Relaxed structures: Pm-3n W(110) on Cmcm Fe3Al2Si4(010)

2 cells of W(110) on 2 of Fe3Al2Si4(010), with [1-10] along [100]; the film is strained by +1.7% and −1.1% in the plane and −0.2% along its normal. The learned potential PET-MAD placed the film on the substrate, for up to three pairs of terminations. DFT then relaxed up to 6 Å on each side of the interface, with the rest of the substrate held and the rest of the film rigid, and the same atoms of each slab alone.

The interface (Al16Fe24Si32W64), relaxed in r2SCAN+rVV10:
136
Lattice="7.2413 0 0 0 9.9613 0 0 0 40.32" pbc="T T F"
Al 1.806 1.146 7.347
Al 5.427 1.146 7.347
Al 1.803 3.837 7.349
Al 5.424 3.837 7.349
Fe 3.619 2.492 8.382
Fe 7.24 2.492 8.382
Fe 1.807 6.177 8.401
Fe 5.428 6.177 8.401
Fe 1.808 8.769 8.396
Fe 5.429 8.769 8.396
Si 3.62 0.133 8.692
Si 7.24 0.133 8.692
Si 3.618 4.85 8.694
Si 7.238 4.85 8.694
Si 3.62 7.472 9.167
Si 7.24 7.472 9.167
Si 1.81 2.491 9.728
Si 5.43 2.491 9.728
Si 1.81 5.134 10.394
Si 5.43 5.134 10.394
Si 1.809 9.807 10.392
Si 5.43 9.807 10.392
Fe 3.619 1.243 10.781
Fe 7.239 1.243 10.781
Fe 3.62 3.739 10.782
Fe 7.24 3.739 10.782
Fe 1.81 7.474 10.799
Fe 5.431 7.474 10.799
Al 0 6.086 11.86
Al 3.62 6.086 11.86
Al 3.62 8.861 11.861
Al 7.24 8.861 11.861
Si 1.808 2.491 12.044
Si 5.429 2.491 12.044
Si 1.81 7.471 13.113
Si 5.431 7.471 13.113
Al 3.643 1.107 13.298
Al 7.215 1.089 13.277
Al 3.643 3.877 13.298
Al 7.215 3.895 13.277
Fe 3.633 6.245 14.332
Fe 3.633 8.7 14.331
Fe 1.736 2.491 14.363
Fe 7.216 6.231 14.439
Fe 7.216 8.714 14.439
Fe 5.516 2.491 14.478
Si 1.79 0.115 14.678
Si 1.79 4.868 14.678
Si 5.452 0.169 14.85
Si 5.453 4.814 14.85
Si 1.788 7.473 15.455
Si 5.424 7.472 15.472
Si 3.639 2.492 15.785
Si 7.163 2.492 16.177
Si 3.554 5.212 16.269
Si 3.554 9.732 16.268
Si 0.096 5.099 16.446
Si 0.096 9.845 16.447
Fe 1.869 1.252 16.678
Fe 1.869 3.731 16.678
Fe 3.563 7.472 16.814
Fe 0.043 7.472 16.907
Fe 5.279 1.186 17.042
Fe 5.279 3.798 17.041
Al 5.431 6.124 17.749
Al 5.431 8.82 17.749
Al 2.903 0.023 18.51
Al 2.903 4.959 18.51
Si 1.702 7.472 18.462
Si 1.522 2.491 18.58
W 0.353 0.015 18.946
W 0.353 4.968 18.945
Si 4.265 2.491 19.17
Si 4.019 7.472 19.317
W 6.765 7.472 19.902
W 4.942 0.055 20.021
W 6.76 2.491 19.999
W 4.942 4.927 20.021
W 2.223 6.23 20.833
W 2.222 8.714 20.834
W 2.247 1.26 20.868
W 2.246 3.723 20.868
W 6.811 4.991 21.702
W 4.949 7.472 21.73
W 6.811 9.953 21.702
W 4.91 2.491 21.751
W 0.428 2.491 22.617
W 4.066 4.984 22.637
W 0.428 7.472 22.586
W 4.066 9.96 22.637
W 3.124 2.491 23.536
W 1.349 4.984 23.506
W 3.136 7.472 23.522
W 1.349 9.959 23.506
W 5.869 1.245 24.384
W 5.869 3.737 24.384
W 5.87 6.227 24.385
W 5.869 8.716 24.386
W 3.154 0.003 25.28
W 1.338 2.49 25.279
W 3.154 4.983 25.28
W 1.338 7.47 25.279
W 0.433 0.001 26.171
W 4.055 2.49 26.171
W 0.433 4.982 26.171
W 4.055 7.471 26.171
W 6.776 2.491 27.063
W 4.955 4.979 27.065
W 6.776 7.471 27.063
W 4.955 9.96 27.065
W 2.233 1.242 27.959
W 2.235 3.736 27.959
W 2.233 6.222 27.959
W 2.235 8.716 27.959
W 6.806 0.001 28.823
W 4.934 2.489 28.801
W 6.806 4.982 28.823
W 4.934 7.469 28.801
W 0.428 2.491 29.672
W 4.03 4.979 29.694
W 0.428 7.471 29.672
W 4.03 9.96 29.694
W 3.122 2.487 30.64
W 3.122 7.468 30.64
W 1.329 4.979 30.761
W 1.329 9.96 30.761
W 5.836 1.242 31.343
W 5.843 3.73 31.342
W 5.836 6.222 31.343
W 5.843 8.711 31.342
W 1.151 2.475 32.155
W 1.151 7.455 32.155
W 3.422 4.969 32.339
W 3.422 9.949 32.339
W 3.889 2.48 33.034
W 3.889 7.461 33.034

The strained slab of Pm-3n W(110) alone (W64), relaxed in r2SCAN+rVV10:
64
Lattice="7.2413 0 0 0 9.9613 0 0 0 26.88" pbc="T T F"
W 0.282 4.969 6.546
W 0.282 9.95 6.545
W 7.053 2.484 7.298
W 7.053 7.464 7.299
W 4.767 4.938 7.435
W 4.768 9.921 7.435
W 2.219 1.225 8.23
W 2.224 3.743 8.224
W 2.219 6.206 8.23
W 2.224 8.724 8.224
W 4.913 2.486 8.828
W 4.913 7.466 8.828
W 6.715 4.977 8.952
W 6.716 9.958 8.952
W 0.414 2.49 9.903
W 4.037 4.979 9.933
W 0.414 7.47 9.903
W 4.037 9.96 9.934
W 3.163 2.491 10.762
W 1.301 4.98 10.787
W 3.163 7.472 10.762
W 1.301 9.96 10.787
W 5.839 1.252 11.665
W 5.84 3.727 11.665
W 5.839 6.233 11.664
W 5.84 8.708 11.665
W 3.143 0.002 12.549
W 1.327 2.489 12.547
W 3.143 4.983 12.549
W 1.327 7.47 12.547
W 0.421 0 13.439
W 4.044 2.49 13.439
W 0.421 4.981 13.439
W 4.044 7.47 13.439
W 6.764 2.49 14.331
W 4.944 4.979 14.333
W 6.764 7.471 14.331
W 4.944 9.96 14.333
W 2.222 1.241 15.228
W 2.224 3.735 15.228
W 2.222 6.222 15.228
W 2.224 8.716 15.228
W 6.795 0.001 16.091
W 4.922 2.488 16.07
W 6.795 4.981 16.091
W 4.922 7.469 16.07
W 0.416 2.49 16.941
W 0.416 7.471 16.941
W 4.019 4.979 16.963
W 4.019 9.959 16.963
W 3.11 2.487 17.909
W 3.11 7.468 17.909
W 1.317 4.978 18.03
W 1.317 9.959 18.03
W 5.825 1.241 18.611
W 5.832 3.73 18.611
W 5.825 6.222 18.611
W 5.832 8.71 18.611
W 1.139 2.474 19.424
W 1.139 7.455 19.424
W 3.411 4.968 19.608
W 3.411 9.949 19.608
W 3.878 2.48 20.303
W 3.878 7.46 20.303

The interface (Al16Fe24Si32W64), relaxed in r2SCAN+rVV10:
136
Lattice="7.2413 0 0 0 9.9613 0 0 0 38.4" pbc="T T F"
Al 1.806 1.146 6.651
Al 5.427 1.146 6.651
Al 1.803 3.837 6.653
Al 5.424 3.837 6.653
Fe 3.619 2.492 7.686
Fe 7.24 2.492 7.686
Fe 1.807 6.177 7.705
Fe 5.428 6.177 7.705
Fe 1.808 8.769 7.699
Fe 5.429 8.769 7.699
Si 3.62 0.133 7.996
Si 7.24 0.133 7.996
Si 3.618 4.85 7.998
Si 7.238 4.85 7.998
Si 3.62 7.472 8.47
Si 7.24 7.472 8.47
Si 1.81 2.491 9.032
Si 5.43 2.491 9.032
Si 1.81 5.134 9.698
Si 5.43 5.134 9.698
Si 1.809 9.807 9.696
Si 5.43 9.807 9.696
Fe 3.619 1.243 10.084
Fe 7.239 1.243 10.084
Fe 3.62 3.739 10.086
Fe 7.24 3.739 10.086
Fe 1.81 7.474 10.102
Fe 5.431 7.474 10.102
Al 0 6.086 11.164
Al 3.62 6.086 11.164
Al 3.62 8.861 11.165
Al 7.24 8.861 11.165
Si 1.808 2.491 11.348
Si 5.429 2.491 11.348
Si 1.81 7.471 12.417
Si 5.431 7.471 12.417
Al 3.626 1.084 12.588
Al 7.221 1.069 12.588
Al 3.643 3.895 12.58
Al 7.227 3.908 12.581
Fe 1.71 2.474 13.707
Fe 5.509 2.491 13.74
Fe 0.023 6.232 13.7
Fe 3.646 6.236 13.703
Fe 0.024 8.712 13.722
Fe 3.622 8.729 13.728
Si 1.822 4.862 14.031
Si 1.8 0.144 14.076
Si 5.418 0.141 14.143
Si 5.437 4.84 14.132
Si 5.523 7.476 14.678
Si 1.867 7.476 14.8
Si 3.597 2.482 14.901
Si 7.178 2.498 15.398
Si 0.098 5.132 15.722
Si 3.519 5.159 15.744
Si 0.052 9.804 15.75
Si 3.475 9.805 15.789
Fe 1.82 3.741 16.033
Fe 3.866 7.47 16.104
Fe 1.721 1.242 16.177
Fe 5.273 1.267 16.195
Fe 5.322 3.724 16.186
Fe 0.03 7.443 16.19
Al 5.461 5.915 17.086
Al 5.426 9.014 17.066
Si 3.325 2.529 17.235
Si 2.121 7.33 17.269
Al 0.342 3.812 18.029
Al 0.472 8.839 18.244
Si 0.454 1.313 18.295
W 3.199 0.006 18.448
W 3.127 5.074 18.4
Si 0.302 6.352 18.441
W 5.054 2.572 18.841
W 4.67 7.507 18.971
W 5.788 0.085 19.579
W 2.336 2.574 19.598
W 5.777 5.053 19.644
W 2.21 7.541 19.736
W 1.419 0.1 20.519
W 6.869 2.588 20.548
W 1.402 5.026 20.496
W 6.743 7.581 20.619
W 4.083 1.317 21.376
W 4.066 3.805 21.387
W 4.04 8.804 21.45
W 4.034 6.284 21.46
W 6.773 0.089 22.261
W 1.404 2.57 22.308
W 6.778 5.061 22.272
W 1.347 7.554 22.345
W 2.263 0.086 23.198
W 5.89 2.571 23.181
W 2.257 5.054 23.203
W 5.866 7.554 23.216
W 4.99 0.081 24.088
W 3.169 2.57 24.09
W 4.99 5.061 24.088
W 3.169 7.55 24.09
W 0.461 1.326 24.973
W 0.455 3.816 24.974
W 0.461 6.307 24.973
W 0.455 8.796 24.974
W 3.173 0.08 25.857
W 4.989 2.573 25.858
W 3.173 5.06 25.857
W 4.989 7.554 25.858
W 5.89 0.08 26.749
W 2.267 2.572 26.748
W 5.89 5.061 26.749
W 2.267 7.552 26.748
W 1.375 0.079 27.646
W 6.783 2.568 27.649
W 1.375 5.059 27.646
W 6.783 7.548 27.649
W 4.08 1.323 28.515
W 4.077 3.813 28.514
W 4.08 6.304 28.515
W 4.077 8.793 28.514
W 6.756 0.077 29.387
W 1.404 2.57 29.388
W 6.756 5.058 29.387
W 1.404 7.551 29.388
W 2.321 0.075 30.373
W 5.842 2.568 30.374
W 2.321 5.056 30.373
W 5.842 7.549 30.374
W 4.915 0.08 31.139
W 3.245 2.564 31.139
W 4.915 5.061 31.139
W 3.245 7.544 31.139
W 0.466 1.321 31.831
W 0.458 3.81 31.831
W 0.466 6.301 31.831
W 0.458 8.79 31.831

The strained slab of Pm-3n W(110) alone (W64), relaxed in r2SCAN+rVV10:
64
Lattice="7.2413 0 0 0 9.9613 0 0 0 25.92" pbc="T T F"
W 3.476 0.03 6.513
W 4.682 2.521 6.513
W 3.476 5.011 6.513
W 4.682 7.5 6.513
W 5.937 0.03 7.138
W 2.221 2.52 7.137
W 5.937 5.01 7.137
W 2.221 7.5 7.137
W 1.378 0.031 8.053
W 6.782 2.522 8.053
W 1.378 5.012 8.053
W 6.782 7.502 8.053
W 4.08 1.277 9.002
W 4.079 3.767 9.002
W 4.08 6.257 9.002
W 4.079 8.748 9.002
W 6.787 0.031 9.811
W 1.372 2.521 9.812
W 6.787 5.011 9.811
W 1.372 7.502 9.812
W 2.266 0.03 10.733
W 5.893 2.521 10.733
W 2.266 5.011 10.733
W 5.893 7.502 10.733
W 4.99 0.032 11.62
W 3.169 2.521 11.622
W 4.99 5.012 11.62
W 3.169 7.501 11.622
W 0.461 1.277 12.505
W 0.455 3.767 12.506
W 0.461 6.258 12.505
W 0.455 8.747 12.506
W 3.173 0.031 13.389
W 4.989 2.524 13.39
W 3.173 5.011 13.389
W 4.989 7.505 13.39
W 5.89 0.031 14.281
W 2.268 2.523 14.281
W 5.89 5.012 14.281
W 2.268 7.503 14.281
W 1.375 0.03 15.179
W 6.783 2.518 15.181
W 1.375 5.01 15.179
W 6.783 7.499 15.181
W 4.08 1.274 16.048
W 4.077 3.764 16.046
W 4.08 6.255 16.048
W 4.077 8.744 16.046
W 6.756 0.028 16.92
W 1.404 2.521 16.92
W 6.756 5.008 16.92
W 1.404 7.502 16.92
W 2.321 0.026 17.905
W 5.842 2.519 17.906
W 2.321 5.007 17.905
W 5.842 7.5 17.906
W 4.915 0.031 18.671
W 3.245 2.515 18.672
W 4.915 5.012 18.671
W 3.245 7.495 18.672
W 0.466 1.272 19.363
W 0.458 3.76 19.363
W 0.466 6.252 19.363
W 0.458 8.741 19.363

The interface (Al16Fe24Si32W64), relaxed in r2SCAN+rVV10:
136
Lattice="7.2413 0 0 0 9.9613 0 0 0 40.32" pbc="T T F"
Si 0 7.465 7.359
Si 3.62 7.465 7.359
Al 1.809 1.132 7.506
Al 5.429 1.132 7.506
Al 1.805 3.851 7.505
Al 5.426 3.851 7.505
Fe 0.001 2.492 8.544
Fe 3.621 2.492 8.544
Fe 1.806 6.24 8.581
Fe 5.426 6.24 8.581
Fe 1.807 8.706 8.576
Fe 5.428 8.706 8.576
Si 3.62 0.136 8.873
Si 7.24 0.136 8.873
Si 3.619 4.848 8.874
Si 7.239 4.848 8.874
Si 0 7.475 9.677
Si 3.62 7.475 9.677
Si 1.81 2.491 9.904
Si 5.431 2.491 9.904
Si 1.809 5.119 10.593
Si 5.43 5.119 10.593
Si 1.809 9.823 10.592
Si 5.43 9.823 10.592
Fe 3.62 1.246 10.962
Fe 7.24 1.246 10.962
Fe -0.001 3.737 10.963
Fe 3.62 3.737 10.963
Fe 1.81 7.473 11.008
Fe 5.431 7.473 11.008
Al 0 6.062 12.084
Al 3.62 6.062 12.084
Al 3.62 8.885 12.085
Al 7.24 8.885 12.085
Si 1.809 2.492 12.23
Si 5.43 2.492 12.23
Si 1.824 7.472 13.31
Si 5.419 7.472 13.306
Al 3.638 1.12 13.503
Al 7.233 1.11 13.492
Al 3.638 3.864 13.502
Al 7.233 3.874 13.492
Fe 3.629 6.208 14.527
Fe 3.629 8.735 14.527
Fe 1.76 2.491 14.616
Fe 7.239 6.221 14.613
Fe 7.239 8.723 14.613
Fe 5.492 2.491 14.678
Si 1.815 0.132 14.926
Si 1.815 4.85 14.927
Si 5.444 0.151 15.007
Si 5.444 4.83 15.008
Si 1.762 7.471 15.642
Si 5.481 7.471 15.637
Si 3.632 2.491 16.036
Si 7.212 2.491 16.308
Si 0.059 5.13 16.62
Si 3.603 5.157 16.555
Si 0.06 9.813 16.62
Si 3.603 9.786 16.554
Fe 3.6 7.472 16.799
Fe 1.892 1.22 16.997
Fe 1.891 3.762 16.998
Fe 5.362 1.199 17.149
Fe 5.362 3.782 17.149
Fe 0.022 7.471 17.128
Al 5.287 6.196 17.988
Al 5.29 8.746 17.983
Al 2.192 6.146 18.314
Al 2.193 8.798 18.313
Si 1.069 2.488 18.714
Si 3.568 2.484 19.009
W 0.025 0.099 19.071
W 0.024 4.877 19.071
W 6.046 2.488 19.681
W 6.66 7.47 19.947
W 4.353 0.149 20.001
W 4.35 4.818 19.998
W 1.833 1.238 20.864
W 1.834 3.736 20.864
W 1.855 6.231 20.947
W 1.855 8.704 20.947
W 6.318 0.015 21.643
W 6.317 4.962 21.641
W 4.56 7.468 21.576
W 4.491 2.487 21.699
W 7.232 2.488 22.541
W 3.637 4.989 22.631
W 0.002 7.468 22.601
W 3.637 9.947 22.631
W 0.892 0.009 23.464
W 2.721 2.488 23.502
W 0.891 4.965 23.464
W 2.763 7.468 23.471
W 5.441 1.241 24.346
W 5.442 3.734 24.346
W 5.442 6.226 24.352
W 5.443 8.71 24.351
W 0.914 2.486 25.24
W 2.73 4.979 25.241
W 0.914 7.466 25.24
W 2.73 9.96 25.241
W 3.631 2.486 26.132
W 0.008 4.978 26.132
W 3.631 7.467 26.132
W 0.008 9.958 26.132
W 6.351 2.487 27.024
W 4.531 4.976 27.026
W 6.351 7.467 27.024
W 4.531 9.956 27.026
W 1.809 1.238 27.921
W 1.811 3.732 27.92
W 1.809 6.218 27.921
W 1.811 8.712 27.92
W 4.509 2.485 28.762
W 6.381 4.978 28.784
W 4.509 7.465 28.762
W 6.381 9.959 28.784
W 0.004 2.487 29.633
W 0.004 7.468 29.633
W 3.606 4.975 29.655
W 3.606 9.956 29.655
W 2.697 2.484 30.601
W 2.697 7.464 30.601
W 0.904 4.975 30.723
W 0.904 9.956 30.723
W 5.412 1.238 31.304
W 5.419 3.726 31.303
W 5.412 6.218 31.304
W 5.419 8.707 31.303
W 0.726 2.471 32.117
W 0.726 7.451 32.117
W 2.998 4.965 32.3
W 2.998 9.945 32.3
W 3.465 2.476 32.995
W 3.465 7.457 32.995
